Relaxed structures: Im-3m Li(100) on Pm-3m Ti3AlC(100)

13 cells of Li(100) on 9 of Ti3AlC(100), with [032] along [010]; the film is strained by −0.3% and −0.3% in the plane and +0.7% along its normal. The learned potential PET-MAD placed the film on the substrate, for up to three pairs of terminations. DFT then relaxed up to 6 Å on each side of the interface, with the rest of the substrate held and the rest of the film rigid, and the same atoms of each slab alone.

The interface (Al27C27Li91Ti81), relaxed in r2SCAN+rVV10:
226
Lattice="12.4889 0 0 0 12.4889 0 0 0 35.84" pbc="T T F"
Al 0.003 0.002 6.747
Al 4.166 0.002 6.747
Al 8.329 0.002 6.747
Ti 2.081 2.083 6.665
Ti 6.244 2.083 6.665
Ti 10.407 2.083 6.665
Al 0.003 4.165 6.747
Al 4.166 4.165 6.747
Al 8.329 4.165 6.747
Ti 2.081 6.246 6.665
Ti 6.244 6.246 6.665
Ti 10.407 6.246 6.665
Al 0.003 8.328 6.747
Al 4.166 8.328 6.747
Al 8.329 8.328 6.747
Ti 2.081 10.409 6.665
Ti 6.244 10.409 6.665
Ti 10.407 10.409 6.665
Ti 2.085 -0.001 8.689
Ti 6.248 -0.001 8.689
Ti 10.411 -0.001 8.689
Ti 0 2.081 8.688
C 2.082 2.081 8.679
Ti 4.163 2.081 8.688
C 6.245 2.081 8.679
Ti 8.326 2.081 8.688
C 10.408 2.081 8.679
Ti 2.085 4.162 8.689
Ti 6.248 4.162 8.689
Ti 10.411 4.162 8.689
Ti 0 6.244 8.688
C 2.082 6.244 8.679
Ti 4.163 6.244 8.688
C 6.245 6.244 8.679
Ti 8.326 6.244 8.688
C 10.408 6.244 8.679
Ti 2.085 8.325 8.689
Ti 6.248 8.325 8.689
Ti 10.411 8.325 8.689
Ti 0 10.407 8.688
C 2.082 10.407 8.679
Ti 4.163 10.407 8.688
C 6.245 10.407 8.679
Ti 8.326 10.407 8.688
C 10.408 10.407 8.679
Al 0.001 0.003 10.761
Al 4.164 0.003 10.761
Al 8.327 0.003 10.761
Ti 2.084 2.082 10.754
Ti 6.248 2.082 10.754
Ti 10.411 2.082 10.754
Al 0.001 4.166 10.761
Al 4.164 4.166 10.761
Al 8.327 4.166 10.761
Ti 2.084 6.245 10.754
Ti 6.248 6.245 10.754
Ti 10.411 6.245 10.754
Al 0.001 8.329 10.761
Al 4.164 8.329 10.761
Al 8.327 8.329 10.761
Ti 2.084 10.408 10.754
Ti 6.248 10.408 10.754
Ti 10.411 10.408 10.754
Ti 2.083 0.002 12.82
Ti 6.241 0.002 12.835
Ti 10.415 0.002 12.816
Ti 0.002 2.076 12.82
C 2.083 2.083 12.841
Ti 4.164 2.084 12.83
C 6.246 2.083 12.838
Ti 8.329 2.081 12.835
C 10.409 2.084 12.836
Ti 2.08 4.162 12.83
Ti 6.25 4.165 12.832
Ti 10.409 4.164 12.837
Ti 0.001 6.248 12.838
C 2.084 6.246 12.829
Ti 4.167 6.243 12.835
C 6.247 6.246 12.843
Ti 8.328 6.246 12.829
C 10.409 6.246 12.841
Ti 2.084 8.329 12.832
Ti 6.249 8.327 12.832
Ti 10.408 8.328 12.835
Ti 0.003 10.414 12.825
C 2.083 10.41 12.839
Ti 4.165 10.412 12.827
C 6.247 10.409 12.834
Ti 8.329 10.412 12.832
C 10.41 10.409 12.837
Al 0.001 0.002 14.925
Al 4.158 0.005 14.909
Al 8.335 0.002 14.892
Ti 2.072 2.072 14.918
Ti 6.242 2.09 14.919
Ti 10.419 2.068 14.912
Al 4.168 4.161 14.898
Al 8.325 4.17 14.899
Al 12.485 4.156 14.896
Ti 2.086 6.243 14.9
Ti 6.26 6.243 14.929
Ti 10.395 6.248 14.927
Al 0.001 8.333 14.894
Al 4.172 8.331 14.895
Al 8.329 8.323 14.898
Ti 2.083 10.424 14.917
Ti 6.245 10.409 14.91
Ti 10.417 10.421 14.913
Ti 6.254 0.004 16.804
Ti 4.167 2.106 16.846
Ti 8.319 2.085 16.809
Ti 2.073 4.171 16.823
Ti 6.264 4.166 16.837
Ti 10.39 4.171 16.814
Ti 4.168 6.241 16.805
Ti 12.487 6.247 16.793
Ti 2.095 8.325 16.814
Ti 6.266 8.324 16.83
Ti 10.395 8.32 16.819
Ti 4.176 10.4 16.844
Ti 8.331 10.411 16.818
Ti 2.093 0.002 16.89
Ti 10.388 0 16.888
Ti 12.482 2.091 16.883
Ti 8.33 6.248 16.861
Ti 0.005 10.388 16.865
C 2.081 2.09 17.116
C 6.246 2.078 17.14
C 10.397 2.089 17.104
C 2.084 6.249 17.087
C 2.09 10.406 17.115
C 6.257 10.411 17.109
C 10.412 10.403 17.107
C 6.237 6.248 17.174
C 10.421 6.244 17.177
Li 4.282 0.077 19.07
Li 10.294 2.055 19.092
Li 2.031 2.191 19.131
Li 4.167 4.278 19.145
Li 12.326 4.269 19.096
Li 2.083 6.263 19.064
Li 0.008 8.196 19.077
Li 4.302 8.215 19.12
Li 2.196 10.316 19.123
Li 10.359 10.299 19.101
Li 6.333 10.41 19.099
Li 8.172 0.04 19.221
Li 6.29 2.177 19.164
Li 6.282 6.177 19.242
Li 10.384 6.342 19.24
Li 12.478 12.396 19.17
Li 8.436 4.174 19.366
Li 8.247 8.357 19.403
Li 2.312 0.071 21.124
Li 12.105 1.986 21.072
Li 0.174 10.036 21.104
Li 4.543 10.428 21.104
Li 1.597 4.572 21.174
Li 10.151 12.047 21.189
Li 4.075 2.457 21.264
Li 2.532 7.941 21.253
Li 5.903 0.42 21.614
Li 8.9 1.938 21.842
Li 12.466 6.937 21.752
Li 7.647 10.645 21.833
Li 6.622 3.835 21.859
Li 10.86 4.425 21.87
Li 4.118 5.555 21.876
Li 8.442 6.337 21.907
Li 5.866 8.047 21.878
Li 10.143 8.95 21.925
Li 1.69 2.417 22.704
Li 2.497 10.251 22.714
Li 12.385 12.187 22.711
Li 2.174 0.116 24.119
Li 6.977 1.076 24.119
Li 11.78 2.037 24.119
Li 4.095 2.998 24.119
Li 8.899 3.958 24.119
Li 1.213 4.919 24.119
Li 6.016 5.88 24.119
Li 10.82 6.84 24.119
Li 3.134 7.801 24.119
Li 7.938 8.762 24.119
Li 0.252 9.722 24.119
Li 5.056 10.683 24.119
Li 9.859 11.644 24.119
Li 4.573 0.598 25.814
Li 9.377 1.558 25.814
Li 1.691 2.519 25.814
Li 6.495 3.48 25.814
Li 11.298 4.441 25.814
Li 3.613 5.401 25.814
Li 8.416 6.362 25.814
Li 0.731 7.323 25.814
Li 5.534 8.283 25.814
Li 10.338 9.244 25.814
Li 2.652 10.205 25.814
Li 7.455 11.165 25.814
Li 12.259 12.126 25.814
Li 2.172 0.121 27.503
Li 6.975 1.082 27.503
Li 11.778 2.043 27.503
Li 4.093 3.004 27.503
Li 8.896 3.964 27.503
Li 1.211 4.925 27.503
Li 6.014 5.886 27.503
Li 10.818 6.846 27.503
Li 3.132 7.807 27.503
Li 7.936 8.768 27.503
Li 0.25 9.728 27.503
Li 5.054 10.689 27.503
Li 9.857 11.65 27.503
Li 4.571 0.603 29.364
Li 9.374 1.564 29.364
Li 1.689 2.525 29.364
Li 6.492 3.485 29.364
Li 11.296 4.446 29.364
Li 3.61 5.407 29.364
Li 8.414 6.367 29.364
Li 0.728 7.328 29.364
Li 5.532 8.289 29.364
Li 10.335 9.249 29.364
Li 2.649 10.21 29.364
Li 7.453 11.171 29.364
Li 12.256 12.132 29.364

The strained slab of Im-3m Li(100) alone (Li91), relaxed in r2SCAN+rVV10:
91
Lattice="12.4889 0 0 0 12.4889 0 0 0 24" pbc="T T F"
Li 4.606 0.586 6.754
Li 9.409 1.547 6.754
Li 1.724 2.507 6.754
Li 6.527 3.468 6.754
Li 11.33 4.429 6.754
Li 3.645 5.389 6.754
Li 8.448 6.35 6.754
Li 0.763 7.311 6.754
Li 5.566 8.271 6.754
Li 10.37 9.232 6.754
Li 2.684 10.193 6.754
Li 7.488 11.153 6.754
Li 12.291 12.114 6.754
Li 2.206 0.104 8.616
Li 7.01 1.065 8.616
Li 11.813 2.025 8.616
Li 4.128 2.986 8.616
Li 8.931 3.947 8.616
Li 1.246 4.907 8.616
Li 6.049 5.868 8.616
Li 10.852 6.829 8.616
Li 3.167 7.789 8.616
Li 7.97 8.75 8.616
Li 0.285 9.711 8.616
Li 5.088 10.672 8.616
Li 9.892 11.632 8.616
Li 4.609 0.581 10.306
Li 9.412 1.542 10.306
Li 1.727 2.502 10.306
Li 6.53 3.463 10.306
Li 11.334 4.424 10.306
Li 3.648 5.384 10.306
Li 8.452 6.345 10.306
Li 0.766 7.306 10.306
Li 5.57 8.266 10.306
Li 10.373 9.227 10.306
Li 2.688 10.188 10.306
Li 7.491 11.148 10.306
Li 12.294 12.109 10.306
Li 2.208 0.098 12.001
Li 7.012 1.059 12.001
Li 11.815 2.02 12.001
Li 4.13 2.98 12.001
Li 8.933 3.941 12.001
Li 1.248 4.902 12.001
Li 6.051 5.862 12.001
Li 10.855 6.823 12.001
Li 3.169 7.784 12.001
Li 7.973 8.745 12.001
Li 0.287 9.705 12.001
Li 5.09 10.666 12.001
Li 9.894 11.627 12.001
Li 4.608 0.581 13.696
Li 9.412 1.541 13.696
Li 1.726 2.502 13.696
Li 6.53 3.463 13.696
Li 11.333 4.423 13.696
Li 3.647 5.384 13.696
Li 8.451 6.345 13.696
Li 0.765 7.305 13.696
Li 5.569 8.266 13.696
Li 10.372 9.227 13.696
Li 2.687 10.187 13.696
Li 7.49 11.148 13.696
Li 12.294 12.109 13.696
Li 2.207 0.104 15.385
Li 7.01 1.065 15.385
Li 11.813 2.026 15.385
Li 4.128 2.986 15.385
Li 8.931 3.947 15.385
Li 1.246 4.908 15.385
Li 6.049 5.868 15.385
Li 10.853 6.829 15.385
Li 3.167 7.79 15.385
Li 7.971 8.751 15.385
Li 0.285 9.711 15.385
Li 5.088 10.672 15.385
Li 9.892 11.633 15.385
Li 4.606 0.586 17.246
Li 9.409 1.547 17.246
Li 1.724 2.507 17.246
Li 6.527 3.468 17.246
Li 11.33 4.429 17.246
Li 3.645 5.389 17.246
Li 8.448 6.35 17.246
Li 0.763 7.311 17.246
Li 5.566 8.272 17.246
Li 10.37 9.232 17.246
Li 2.684 10.193 17.246
Li 7.488 11.154 17.246
Li 12.291 12.114 17.246

The interface (Al27C27Li91Ti81), relaxed in r2SCAN+rVV10:
226
Lattice="12.4889 0 0 0 12.4889 0 0 0 35.84" pbc="T T F"
C 2.081 2.08 6.651
C 6.244 2.08 6.651
C 10.407 2.08 6.651
C 2.081 6.243 6.651
C 6.244 6.243 6.651
C 10.407 6.243 6.651
C 2.081 10.406 6.651
C 6.244 10.406 6.651
C 10.407 10.406 6.651
Ti 0 2.081 6.939
Ti 4.162 2.081 6.939
Ti 8.325 2.081 6.939
Ti 2.08 4.161 6.938
Ti 6.243 4.161 6.938
Ti 10.406 4.161 6.938
Ti 0 6.244 6.939
Ti 4.162 6.244 6.939
Ti 8.325 6.244 6.939
Ti 2.08 8.324 6.938
Ti 6.243 8.324 6.938
Ti 10.406 8.324 6.938
Ti 0 10.407 6.939
Ti 4.162 10.407 6.939
Ti 8.325 10.407 6.939
Ti 2.08 12.487 6.938
Ti 6.243 12.487 6.938
Ti 10.406 12.487 6.938
Al 4.162 0.001 8.838
Al 8.325 0.001 8.838
Al 12.488 0.001 8.838
Al 4.162 4.164 8.838
Al 8.325 4.164 8.838
Al 12.488 4.164 8.838
Al 4.162 8.327 8.838
Al 8.325 8.327 8.838
Al 12.488 8.327 8.838
Ti 2.08 2.081 8.868
Ti 6.243 2.081 8.868
Ti 10.406 2.081 8.868
Ti 2.08 6.244 8.868
Ti 6.243 6.244 8.868
Ti 10.406 6.244 8.868
Ti 2.08 10.407 8.868
Ti 6.243 10.407 8.868
Ti 10.406 10.407 8.868
Ti 2.083 -0.001 10.935
Ti 6.246 -0.001 10.935
Ti 10.409 -0.001 10.935
C 2.078 2.08 10.923
Ti 4.159 2.078 10.934
C 6.241 2.08 10.923
Ti 8.322 2.078 10.934
C 10.404 2.08 10.923
Ti 12.485 2.078 10.934
Ti 2.083 4.162 10.935
Ti 6.246 4.162 10.935
Ti 10.409 4.162 10.935
C 2.078 6.243 10.923
Ti 4.159 6.241 10.934
C 6.241 6.243 10.923
Ti 8.322 6.241 10.934
C 10.404 6.243 10.923
Ti 12.485 6.241 10.934
Ti 2.083 8.325 10.935
Ti 6.246 8.325 10.935
Ti 10.409 8.325 10.935
C 2.078 10.406 10.923
Ti 4.159 10.404 10.934
C 6.241 10.406 10.923
Ti 8.322 10.404 10.934
C 10.404 10.406 10.923
Ti 12.485 10.404 10.934
Al 8.327 0.001 13.011
Al 12.481 0.001 13.003
Ti 2.077 2.066 13.004
Ti 6.254 2.067 13.014
Ti 10.396 2.069 13.017
Al 4.166 4.154 12.989
Al 8.325 4.151 12.999
Al 12.481 4.156 12.992
Ti 2.078 6.239 13.003
Ti 6.254 6.234 13
Ti 10.398 6.237 13.003
Al 4.164 8.328 12.984
Al 8.326 8.33 12.994
Al 12.485 8.329 12.986
Ti 2.077 10.422 13.002
Ti 6.255 10.421 13.011
Ti 10.4 10.424 13.014
Al 4.166 12.487 12.999
Ti 4.159 2.076 15.046
Ti 2.085 4.164 15.019
Ti -0.001 6.242 15.022
Ti 4.16 6.246 15.012
Ti 8.324 6.24 15.042
Ti 2.075 8.322 15.012
Ti 6.245 8.32 15.025
Ti 10.416 8.326 15.028
Ti 4.162 10.394 15.042
Ti 10.411 0.002 15.104
C 2.078 2.08 15.075
C 6.24 2.078 15.095
Ti 8.321 2.075 15.101
C 10.403 2.085 15.101
Ti 12.485 2.092 15.059
Ti 6.245 4.159 15.053
Ti 10.391 4.165 15.056
C 2.079 6.244 15.088
C 6.24 6.24 15.072
C 10.407 6.245 15.077
Ti 0 10.405 15.052
C 2.081 10.403 15.072
C 6.244 10.4 15.091
Ti 8.328 10.411 15.084
C 10.409 10.408 15.097
Ti 2.075 12.486 15.069
Ti 6.243 12.483 15.091
Al 0.021 0.012 17.109
Ti 2.082 2.143 17.097
Ti 6.192 2.101 17.129
Ti 10.433 2.131 17.138
Al 0.017 4.213 17.062
Al 4.131 4.193 17.056
Al 8.306 4.199 17.126
Ti 2.09 6.251 17.117
Ti 6.218 6.26 17.092
Ti 10.432 6.277 17.098
Al 0.018 8.292 17.08
Al 4.145 8.284 17.056
Al 8.333 8.303 17.055
Ti 2.08 10.332 17.09
Ti 6.212 10.337 17.123
Ti 10.452 10.348 17.13
Al 4.151 12.464 17.083
Al 8.324 12.472 17.153
Li 2.127 12.475 19.001
Li 10.514 0.034 19.093
Li 4.08 2.09 19.124
Li 8.251 2.104 19.09
Li 0.097 2.354 19.131
Li 6.004 4.252 19.127
Li 10.403 4.281 19.122
Li 8.38 10.241 19.095
Li 0.093 10.354 19.149
Li 6.138 12.402 19.111
Li 8.347 6.462 19.22
Li 6.236 8.238 19.154
Li 4.053 10.174 19.154
Li 2.28 4.221 19.443
Li 0.033 6.079 19.445
Li 10.502 8.233 19.36
Li 4.168 6.427 19.476
Li 1.933 8.27 19.492
Li 0.348 0.42 20.906
Li 7.953 4.315 20.88
Li 8.394 12.364 20.93
Li 5.986 1.919 21.044
Li 10.323 2.314 20.971
Li 6.233 10.161 20.977
Li 10.786 10.583 21.143
Li 3.858 12.088 21.099
Li 2.667 2.042 21.714
Li 10.206 5.768 21.774
Li 6.677 6.886 21.817
Li 1.491 10.513 21.849
Li 2.152 6.151 21.921
Li 0.191 3.633 21.992
Li 4.854 4.405 22.005
Li 12.1 8.031 22.041
Li 8.684 9.187 21.979
Li 4.01 8.766 22.059
Li 10.802 0.362 22.719
Li 8.075 2.229 22.686
Li 6.144 12.042 22.72
Li 0.774 0.849 24.047
Li 5.577 1.81 24.047
Li 10.381 2.77 24.047
Li 2.695 3.731 24.047
Li 7.499 4.692 24.047
Li 12.302 5.652 24.047
Li 4.617 6.613 24.047
Li 9.42 7.574 24.047
Li 1.735 8.534 24.047
Li 6.538 9.495 24.047
Li 11.341 10.456 24.047
Li 3.656 11.417 24.047
Li 8.46 12.377 24.047
Li 10.859 0.37 25.741
Li 3.174 1.331 25.741
Li 7.977 2.292 25.741
Li 0.292 3.253 25.741
Li 5.095 4.213 25.741
Li 9.899 5.174 25.741
Li 2.213 6.135 25.741
Li 7.016 7.095 25.741
Li 11.82 8.056 25.741
Li 4.134 9.017 25.741
Li 8.938 9.977 25.741
Li 1.252 10.938 25.741
Li 6.056 11.899 25.741
Li 0.772 0.855 27.43
Li 5.575 1.816 27.43
Li 10.379 2.776 27.43
Li 2.693 3.737 27.43
Li 7.497 4.698 27.43
Li 12.3 5.658 27.43
Li 4.615 6.619 27.43
Li 9.418 7.58 27.43
Li 1.733 8.54 27.43
Li 6.536 9.501 27.43
Li 11.34 10.462 27.43
Li 3.654 11.422 27.43
Li 8.457 12.383 27.43
Li 10.857 0.376 29.292
Li 3.171 1.337 29.292
Li 7.975 2.297 29.292
Li 0.289 3.258 29.292
Li 5.093 4.219 29.292
Li 9.896 5.179 29.292
Li 2.211 6.14 29.292
Li 7.014 7.101 29.292
Li 11.817 8.062 29.292
Li 4.132 9.022 29.292
Li 8.935 9.983 29.292
Li 1.25 10.944 29.292
Li 6.053 11.904 29.292
